Relaxed structures from a DFT study of Cu substituting for Al at the Σ5 (310)[001] symmetric tilt grain boundary in θ-CuAl2

They can include metastable forms and reference structures, such as a clean host or a free molecule. Learned potentials proposed many of the starting structures, and made any amorphous part.

A slab (Al111Cu57), relaxed in r2SCAN with the first 28 atoms held:
168
Lattice="9.5995 0 0 -2.3999 9.4891 0 0 0 38.23" pbc="T T F"
Cu -1.171 4.779 16.171
Cu 1.175 4.779 16.171
Cu 3.628 4.779 16.171
Cu 5.974 4.779 16.171
Al 2.402 2.585 16.505
Al 7.201 2.585 16.505
Al 0.002 8.845 16.641
Al 4.801 8.845 16.641
Al 0.002 6.408 18.136
Al 4.801 6.408 18.136
Cu 1.198 1.093 18.152
Cu 3.605 1.093 18.152
Cu 5.998 1.093 18.152
Cu 8.405 1.093 18.152
Al 0.002 3.423 18.158
Al 4.801 3.423 18.158
Al 2.402 5.254 18.166
Al 7.201 5.254 18.166
Al 2.402 8.339 18.163
Al 7.201 8.339 18.163
Al 0.002 8.835 19.67
Al 4.801 8.835 19.67
Al 2.402 2.576 19.808
Al 7.201 2.576 19.808
Cu -1.171 4.767 20.154
Cu 1.176 4.767 20.154
Cu 3.628 4.767 20.154
Cu 5.975 4.767 20.154
Al 7.141 0.049 6.54
Al 2.476 0.062 6.543
Cu 3.611 4.647 6.737
Cu 1.208 4.674 6.742
Al 4.67 6.841 6.665
Al 0.113 6.856 6.655
Cu -1.178 4.739 6.82
Cu 5.986 4.728 6.812
Al 4.818 2.548 7.146
Al 7.213 8.76 7.13
Al 0 2.606 7.218
Al 2.406 8.482 7.382
Al 2.416 3.191 8.335
Al 7.204 6.33 8.286
Al 7.192 3.186 8.35
Cu 2.417 6.14 8.373
Cu 3.61 0.94 8.631
Cu 6.005 0.932 8.629
Cu 8.399 0.948 8.628
Cu 1.216 0.956 8.629
Al 0.081 5.078 9.012
Al 4.745 5.068 9.011
Al -0.006 8.229 9.015
Al 4.821 8.225 9.015
Al 4.811 2.595 10.147
Al 0.003 2.606 10.154
Al 2.408 8.924 10.33
Al 7.208 8.915 10.289
Cu -1.195 6.673 10.551
Cu 1.216 6.703 10.577
Cu 3.607 6.701 10.578
Cu 6.016 6.671 10.551
Al 7.209 4.429 10.741
Al 2.415 4.468 10.733
Al 2.407 1.226 10.876
Al 7.209 1.22 10.877
Al 0.006 5.116 12.137
Al 4.809 5.117 12.139
Al 0.006 8.323 12.115
Al 4.81 8.315 12.119
Cu 1.212 2.885 12.388
Cu 3.603 2.889 12.391
Cu 6.008 2.88 12.396
Cu 8.406 2.876 12.399
Al 0.007 0.635 12.689
Al 4.805 0.65 12.71
Al 2.41 6.973 12.794
Al 7.212 6.97 12.779
Al 2.4 4.532 13.944
Al 7.203 4.53 13.942
Al 2.401 1.353 14.064
Al 7.209 1.352 14.068
Cu -1.194 8.599 14.369
Cu 1.201 8.601 14.371
Cu 3.608 8.601 14.375
Cu 6.003 8.596 14.369
Al 0.004 6.336 14.54
Al 4.802 6.337 14.542
Al 0.005 3.152 14.624
Al 4.805 3.154 14.623
Al 0 0.77 15.909
Al 4.8 0.772 15.909
Al 2.402 6.983 15.896
Al 7.203 6.982 15.896
Al 4.801 0.75 20.408
Al 0.001 0.75 20.408
Al 2.401 6.973 20.436
Al 7.201 6.973 20.436
Al 0.005 3.141 21.679
Al 4.805 3.14 21.678
Al 0.002 6.322 21.791
Al 4.801 6.322 21.791
Cu -1.193 8.583 21.954
Cu 1.199 8.583 21.957
Cu 3.607 8.583 21.954
Cu 5.999 8.583 21.958
Al 2.403 1.329 22.245
Al 7.203 1.329 22.245
Al 2.401 4.534 22.382
Al 7.201 4.533 22.381
Al 0.005 0.619 23.632
Al 4.805 0.619 23.631
Al 2.408 6.958 23.565
Al 7.208 6.958 23.565
Cu 1.207 2.863 23.895
Cu 3.604 2.865 23.893
Cu 6.007 2.863 23.895
Cu 8.403 2.866 23.894
Al 0.005 5.111 24.184
Al 4.805 5.111 24.183
Al 0.004 8.301 24.217
Al 4.803 8.301 24.217
Al 2.409 1.222 25.434
Al 7.209 1.222 25.434
Al 2.407 4.429 25.535
Al 7.207 4.429 25.535
Cu -1.19 6.679 25.814
Cu 1.208 6.679 25.81
Cu 3.61 6.679 25.814
Cu 6.008 6.679 25.809
Al 0.008 2.607 26.125
Al 4.807 2.607 26.125
Al 2.41 8.918 26.053
Al 7.209 8.918 26.053
Al 0.01 5.018 27.34
Al 4.81 5.018 27.34
Al 0.013 8.233 27.454
Al 4.813 8.233 27.453
Cu 1.216 0.981 27.673
Cu 3.607 0.982 27.672
Cu 6.015 0.982 27.673
Cu 8.406 0.982 27.672
Al 2.408 3.216 27.944
Al 7.207 3.216 27.944
Al 2.407 6.381 28.048
Al 7.207 6.381 28.048
Al 0.008 2.532 29.245
Al 4.807 2.532 29.246
Al 2.413 8.84 29.192
Al 7.213 8.84 29.192
Cu -1.187 4.753 29.589
Cu 1.204 4.753 29.588
Cu 3.613 4.753 29.589
Cu 6.004 4.753 29.588
Al 2.41 0.634 29.934
Al 7.21 0.635 29.934
Al 0.007 6.986 29.868
Al 4.807 6.986 29.868
Al 2.407 6.389 31.036
Al 7.207 6.389 31.035
Al 2.413 3.056 31.09
Al 7.213 3.057 31.09
Cu -1.202 8.523 31.423
Cu 1.219 8.522 31.421
Cu 3.597 8.524 31.422
Cu 6.019 8.523 31.421
Al 0.006 1.202 31.63
Al 4.805 1.202 31.63
Al 0.014 3.921 31.704
Al 4.813 3.921 31.705

A slab (Al111Cu57), relaxed in r2SCAN with the first 28 atoms held:
168
Lattice="9.5995 0 0 -2.3999 9.4891 0 0 0 38.23" pbc="T T F"
Cu -1.171 4.779 16.171
Cu 1.175 4.779 16.171
Cu 3.628 4.779 16.171
Cu 5.974 4.779 16.171
Al 2.402 2.585 16.505
Al 7.201 2.585 16.505
Al 0.002 8.845 16.641
Al 4.801 8.845 16.641
Al 0.002 6.408 18.136
Al 4.801 6.408 18.136
Cu 1.198 1.093 18.152
Cu 3.605 1.093 18.152
Cu 5.998 1.093 18.152
Cu 8.405 1.093 18.152
Al 0.002 3.423 18.158
Al 4.801 3.423 18.158
Al 2.402 5.254 18.166
Al 7.201 5.254 18.166
Al 2.402 8.339 18.163
Al 7.201 8.339 18.163
Al 0.002 8.835 19.67
Al 4.801 8.835 19.67
Al 2.402 2.576 19.808
Al 7.201 2.576 19.808
Cu -1.171 4.767 20.154
Cu 1.176 4.767 20.154
Cu 3.628 4.767 20.154
Cu 5.975 4.767 20.154
Al 2.411 0.105 6.533
Al 7.207 0.064 6.529
Al 0.002 6.885 6.629
Al 4.811 6.834 6.668
Cu -1.186 4.724 6.818
Cu 1.203 4.73 6.814
Cu 3.625 4.677 6.775
Cu 5.991 4.673 6.774
Al 4.805 2.554 7.149
Al 0.011 2.611 7.215
Al 2.409 8.684 7.188
Al 7.211 8.684 7.192
Al 7.17 3.183 8.345
Al 2.498 6.233 8.344
Al 7.12 6.23 8.342
Al 2.444 3.191 8.35
Cu 3.607 0.946 8.639
Cu 6.011 0.939 8.632
Cu 8.401 0.949 8.624
Cu 1.212 0.959 8.633
Al 0.013 5.056 9.034
Al 0.008 8.234 8.998
Al 4.807 8.209 9.003
Cu 4.808 5.027 9.141
Al 4.808 2.663 10.112
Al 0.005 2.591 10.163
Al 2.409 8.918 10.297
Al 7.206 8.919 10.29
Cu -1.197 6.683 10.55
Cu 1.215 6.682 10.554
Cu 3.608 6.71 10.598
Cu 6.01 6.711 10.595
Al 7.175 4.449 10.742
Al 2.443 4.453 10.748
Al 2.421 1.223 10.877
Al 7.193 1.233 10.872
Al 0.004 5.117 12.134
Al 4.807 5.118 12.137
Al 0.007 8.32 12.116
Al 4.806 8.342 12.127
Cu 1.211 2.886 12.388
Cu 3.607 2.877 12.395
Cu 6.004 2.88 12.393
Cu 8.402 2.888 12.392
Al 0.004 0.641 12.688
Al 4.807 0.637 12.692
Al 2.404 6.978 12.792
Al 7.215 6.978 12.79
Al 2.403 4.531 13.94
Al 7.198 4.533 13.939
Al 2.403 1.353 14.064
Al 7.205 1.353 14.062
Cu -1.194 8.605 14.371
Cu 1.2 8.602 14.371
Cu 3.606 8.604 14.379
Cu 6.001 8.604 14.375
Al 0.003 6.339 14.538
Al 4.802 6.339 14.541
Al 0.005 3.154 14.621
Al 4.804 3.155 14.622
Al -0.001 0.774 15.909
Al 4.8 0.772 15.911
Al 2.401 6.983 15.895
Al 7.202 6.984 15.895
Al 0.001 0.749 20.407
Al 4.801 0.749 20.408
Al 2.4 6.973 20.435
Al 7.201 6.972 20.435
Al 0.004 3.139 21.678
Al 4.805 3.139 21.678
Al 0.001 6.321 21.792
Al 4.801 6.321 21.792
Cu -1.193 8.582 21.955
Cu 1.199 8.581 21.958
Cu 3.607 8.582 21.954
Cu 5.999 8.581 21.957
Al 2.403 1.327 22.244
Al 7.203 1.328 22.245
Al 2.401 4.531 22.381
Al 7.201 4.532 22.381
Al 0.006 0.617 23.632
Al 4.805 0.617 23.632
Al 2.408 6.956 23.565
Al 7.208 6.956 23.565
Cu 1.207 2.861 23.894
Cu 3.604 2.864 23.893
Cu 6.006 2.861 23.895
Cu 8.403 2.864 23.893
Al 0.005 5.108 24.184
Al 4.805 5.109 24.183
Al 0.004 8.299 24.218
Al 4.803 8.299 24.217
Al 2.409 1.22 25.434
Al 7.209 1.22 25.433
Al 2.407 4.426 25.536
Al 7.207 4.426 25.535
Cu -1.19 6.676 25.813
Cu 1.208 6.676 25.809
Cu 3.61 6.676 25.813
Cu 6.008 6.676 25.809
Al 0.008 2.603 26.124
Al 4.808 2.604 26.125
Al 2.41 8.915 26.052
Al 7.209 8.915 26.052
Al 0.01 5.014 27.339
Al 4.81 5.014 27.339
Al 0.013 8.229 27.453
Al 4.813 8.229 27.453
Cu 1.216 0.978 27.673
Cu 3.607 0.978 27.671
Cu 6.016 0.978 27.672
Cu 8.407 0.978 27.671
Al 2.408 3.212 27.943
Al 7.207 3.212 27.943
Al 2.407 6.377 28.047
Al 7.207 6.378 28.048
Al 0.008 2.527 29.245
Al 4.807 2.528 29.245
Al 2.413 8.836 29.191
Al 7.213 8.837 29.192
Cu -1.187 4.749 29.589
Cu 1.204 4.748 29.587
Cu 3.613 4.749 29.589
Cu 6.004 4.748 29.587
Al 2.411 0.631 29.933
Al 7.21 0.63 29.933
Al 0.007 6.982 29.867
Al 4.807 6.982 29.867
Al 2.407 6.385 31.034
Al 7.207 6.385 31.035
Al 2.413 3.052 31.089
Al 7.213 3.052 31.089
Cu -1.202 8.519 31.422
Cu 1.219 8.519 31.42
Cu 3.598 8.519 31.422
Cu 6.019 8.518 31.421
Al 0.005 1.197 31.629
Al 4.806 1.197 31.629
Al 0.014 3.916 31.704
Al 4.814 3.916 31.704
